Relaxed surfaces of Y4NiRh3 (Pm)

Miller indices refer to the conventional cell with roughly a = 7.4 Å, b = 4.1 Å, c = 5.7 Å, beta = 109.2°. A slab's termination, or an adsorbate's site, needn't be the most stable one. Unless it was free, the lattice is the bulk crystal's, which may come from another functional.

A (001) slab (3 Ni, 9 Rh and 12 Y atoms), relaxed in r2SCAN with the first 8 atoms held:
24
Lattice="4.1013 0 0 0 7.6622 0 0 0 28.9824" pbc="T T F"
Y 2.051 3.847 12.993
Y 2.051 7.64 12.97
Rh 0 5.766 13.573
Ni 0 1.895 13.727
Rh 2.051 1.929 15.249
Rh 2.051 5.702 15.43
Y 0 3.835 16.013
Y 0 7.632 15.995
Y 2.051 1.97 7.705
Y 2.051 5.685 7.706
Rh 0 3.827 8.271
Ni 0 7.66 8.468
Rh 2.051 0.022 9.888
Rh 2.051 3.792 10.111
Y 0 1.924 10.692
Y 0 5.72 10.673
Y 2.051 1.888 18.289
Y 2.051 5.759 18.314
Rh 0 0.012 18.894
Ni 0 3.804 19.054
Rh 2.051 3.812 20.486
Rh 2.051 7.65 20.711
Y 0 1.863 21.289
Y 0 5.77 21.29

A (21-1) slab (4 Ni, 12 Rh and 16 Y atoms), relaxed in r2SCAN with the first 16 atoms held:
32
Lattice="6.9838 0 0 0.0694 8.8422 0 0 0 24.3629" pbc="T T F"
Rh 5.837 2.647 10.357
Rh 2.501 7.213 10.362
Y 1.161 0.897 10.545
Y 4.664 5.329 10.517
Y 4.643 0.051 11.137
Y 1.158 4.483 11.104
Ni 3.464 2.723 11.299
Rh 6.884 7.026 11.287
Rh 0.023 0.292 13.07
Rh 3.428 4.568 13.064
Y 2.256 7.251 13.224
Y 5.736 2.818 13.252
Y 2.234 1.972 13.844
Y 5.733 6.404 13.812
Rh 4.406 0.105 13.994
Ni 1.055 4.644 14.006
Rh 4.904 5.203 7.825
Rh 1.341 0.722 7.897
Y 0.079 3.413 7.896
Y 3.617 7.795 7.923
Y 3.529 2.546 8.46
Y 0.1 6.936 8.467
Ni 5.853 0.73 8.647
Rh 2.264 5.025 8.599
Rh 1.049 6.545 15.72
Rh 4.654 2.275 15.783
Y 6.794 0.385 15.872
Y 3.335 4.741 15.903
Ni 5.599 6.584 16.437
Y 3.318 8.334 16.413
Rh 1.994 2.13 16.534
Y 6.841 3.873 16.473

A (210) slab (4 Ni, 12 Rh and 16 Y atoms), relaxed in r2SCAN with the first 16 atoms held:
32
Lattice="5.6526 0 0 -2.5911 10.9215 0 0 0 24.4148" pbc="T T F"
Rh 4.578 2.262 10.444
Rh 3.132 7.647 10.358
Y -1.157 5.092 10.558
Y -2.481 10.57 10.578
Y 1.657 2.871 11.137
Y 0.327 8.35 11.158
Rh 2.852 0.268 11.282
Ni 1.688 5.788 11.349
Rh 3.132 4.566 13.066
Rh 1.987 10.103 13.152
Y 4.495 2.012 13.266
Y 3.171 7.49 13.286
Y -0.934 10.712 13.845
Y 0.327 5.269 13.866
Rh 0.261 8.109 13.99
Ni 1.688 2.707 14.057
Y 0.095 2.708 7.946
Rh -1.107 5.428 7.897
Rh -2.504 10.746 7.896
Y -1.17 8.182 7.953
Y 2.872 0.515 8.497
Y 1.623 5.939 8.479
Rh 2.773 3.391 8.607
Ni 1.591 8.883 8.695
Rh 3.212 1.49 15.741
Rh 2.061 6.995 15.841
Y 1.949 9.832 15.906
Y 3.193 4.408 15.951
Y 0.325 2.223 16.47
Rh 0.302 4.941 16.535
Y -0.93 7.633 16.468
Ni -0.888 10.527 16.491

A (110) slab (3 Ni, 9 Rh and 12 Y atoms), relaxed in r2SCAN with the first 10 atoms held:
24
Lattice="5.6526 0 0 -2.5911 8.2956 0 0 0 25.6992" pbc="T T F"
Ni 1.688 5.592 10.919
Rh 4.578 1.964 11.215
Y 1.657 2.766 11.671
Y 3.171 7.833 12.194
Rh 2.852 0.353 12.658
Rh 3.132 4.998 12.94
Y 0.327 5.924 13.467
Y 4.495 2.649 13.964
Ni 1.688 3.564 14.484
Rh 1.987 8.232 14.78
Rh -0.893 4.23 7.917
Y 1.758 4.814 8.213
Y 0.089 1.696 8.643
Rh 2.841 2.481 9.112
Rh 3.096 7.128 9.474
Y 0.321 7.986 9.879
Y -1.117 4.693 10.456
Y 1.639 0.781 15.188
Y 3.167 5.801 15.708
Rh 0.291 6.545 16.203
Rh 3.199 2.987 16.465
Y 0.294 3.916 16.96
Y 4.426 0.677 17.359
Ni 1.517 1.567 17.687

A (010) slab (3 Ni, 9 Rh and 12 Y atoms), relaxed in r2SCAN with the first 8 atoms held:
24
Lattice="5.6526 0 0 -2.5911 7.2108 0 0 0 25.5533" pbc="T T F"
Rh 0.071 2.038 11.751
Y 2.918 3.103 11.751
Rh -1.074 5.759 11.751
Y 1.657 6.681 11.751
Y 1.434 0.502 13.802
Ni 4.279 1.555 13.802
Y 0.11 4.133 13.802
Rh 2.852 5.071 13.802
Y 3.142 3.17 7.716
Rh -0.963 5.847 7.679
Y 1.838 6.764 7.708
Rh 0.12 2.05 7.797
Y 1.496 0.514 9.686
Ni 4.279 1.56 9.727
Y 0.159 4.172 9.666
Rh 2.904 5.086 9.66
Rh 0.03 2.035 15.88
Y 2.833 3.109 15.879
Rh -1.128 5.72 15.89
Y 1.601 6.624 15.869
Ni 4.093 1.494 17.733
Y 1.239 0.418 17.8
Y -0.048 4.084 17.819
Rh 2.699 5.011 17.88

A (10-1) slab (3 Ni, 9 Rh and 12 Y atoms), relaxed in r2SCAN with the first 8 atoms held:
24
Lattice="4.1013 0 0 0 7.8338 0 0 0 29.5415" pbc="T T F"
Ni 0 2.521 12.853
Y 0 7.402 13.211
Y 2.051 4.452 13.639
Rh 2.051 1.512 13.993
Rh 0 5.467 15.368
Y 0 2.393 15.848
Y 2.051 7.253 16.198
Rh 2.051 4.159 16.688
Ni 0 4.782 8.024
Y 0 1.977 8.099
Y 2.051 6.566 8.444
Rh 2.051 3.625 8.935
Rh 0 7.67 9.92
Y 0 4.596 10.718
Y 2.051 1.578 10.982
Rh 2.051 6.431 11.446
Ni 0 0.276 18.09
Y 0 5.222 18.419
Y 2.051 2.215 18.799
Rh 2.051 7.109 19.356
Rh 0 3.31 20.486
Y 0 0.304 21.048
Y 2.051 4.893 21.29
Rh 2.051 1.959 21.608

A (100) slab (2 Ni, 6 Rh and 8 Y atoms), relaxed in r2SCAN with the first 6 atoms held:
16
Lattice="4.1013 0 0 0 5.6526 0 0 0 28.6897" pbc="T T F"
Rh 0 2.852 12.219
Rh 2.051 4.578 12.907
Y 2.051 1.657 13.829
Y 0 4.495 14.861
Ni 0 1.688 15.914
Rh 2.051 3.132 16.397
Y 0 1.444 7.85
Ni 0 4.255 8.807
Rh 2.051 0.16 9.083
Y 2.051 2.925 10.273
Y 0 0.106 11.249
Y 2.051 0.334 17.531
Y 0 3.142 18.476
Rh 0 0.23 19.569
Rh 2.051 1.976 20.01
Y 2.051 4.595 20.871

A (012) slab (5 Ni, 15 Rh and 20 Y atoms), relaxed in r2SCAN with the first 12 atoms held:
40
Lattice="7.6622 0 0 1.9115 9.7766 0 0 0 25.055" pbc="T T F"
Y 3.845 9.432 10.691
Y 7.639 9.419 10.71
Y 3.853 6.065 12.113
Y 7.65 6.055 12.128
Rh 3.808 1.048 12.313
Ni 7.679 0.964 12.442
Rh 1.894 8.191 12.604
Rh 5.783 8.093 12.755
Y 1.933 3.096 12.922
Y 5.727 3.084 12.942
Y 3.853 9.506 14.345
Y 7.65 9.497 14.36
Y 1.911 9.108 7.838
Y 5.745 9.241 7.768
Rh 5.76 3.821 8.088
Rh 5.815 1.162 8.242
Ni 1.893 3.687 8.186
Rh 1.844 1.19 8.256
Y 3.889 5.817 8.524
Y 7.602 5.824 8.532
Y 3.846 2.581 9.835
Y 7.643 2.583 9.89
Rh 5.739 7.416 9.922
Ni 1.913 7.328 10.119
Rh 1.898 4.794 10.384
Rh 5.771 4.681 10.611
Rh 3.811 4.446 14.457
Ni 7.683 4.38 14.614
Rh 7.656 1.823 14.958
Rh 3.859 1.717 15.156
Y 1.955 6.563 15.162
Y 5.71 6.553 15.213
Y 1.958 3.33 16.521
Y 5.716 3.341 16.541
Rh 7.685 5.442 16.795
Ni 7.712 7.92 16.752
Rh 3.783 7.99 16.832
Rh 3.814 5.334 16.965
Y 7.658 0.033 17.193
Y 5.756 9.696 17.272

A (120) slab (6 Ni, 18 Rh and 24 Y atoms), relaxed in r2SCAN with the first 18 atoms held:
48
Lattice="5.6526 0 0 0.4704 14.9934 0 0 0 27.9573" pbc="T T F"
Y 1.657 4.743 11.847
Y 1.904 13.233 12.129
Ni 4.75 14.245 12.417
Rh 3.132 7.213 12.55
Y 0.327 8.238 12.841
Y 0.11 1.732 13.123
Rh 2.852 2.634 13.379
Rh 1.987 10.792 13.567
Y 4.718 11.679 13.82
Y 4.495 5.175 14.102
Ni 1.688 6.188 14.39
Rh 0.541 14.149 14.522
Y 2.918 0.18 14.813
Y 3.171 8.668 15.095
Rh 5.913 9.57 15.352
Rh 4.578 2.734 15.54
Y 1.657 3.622 15.792
Y 1.904 12.111 16.074
Rh 4.789 5.265 7.883
Y 1.784 5.877 8.045
Rh 3.17 8.259 8.777
Y 0.491 9.322 8.979
Y 0.105 2.96 9.141
Rh 2.86 3.825 9.443
Rh 2.076 12.121 9.703
Y 4.819 12.884 9.937
Y 4.549 6.306 10.256
Ni 1.671 7.343 10.52
Rh 0.04 0.39 10.642
Y 2.9 1.328 10.847
Y 3.194 9.868 11.104
Rh 5.954 10.727 11.323
Rh 4.601 3.778 11.59
Ni 4.702 13.143 16.364
Rh 3.13 6.087 16.544
Y 0.268 7.107 16.819
Y 0.088 0.582 17.025
Rh 2.864 1.434 17.342
Rh 1.94 9.601 17.505
Y 4.663 10.535 17.719
Y 4.388 4.005 17.941
Ni 1.555 5.005 18.154
Rh 0.565 13.017 18.402
Y 3.319 14.042 18.702
Y 3.051 7.547 18.942
Rh 5.776 8.441 19.237
Y 1.764 10.984 19.814
Ni 4.524 11.945 19.942
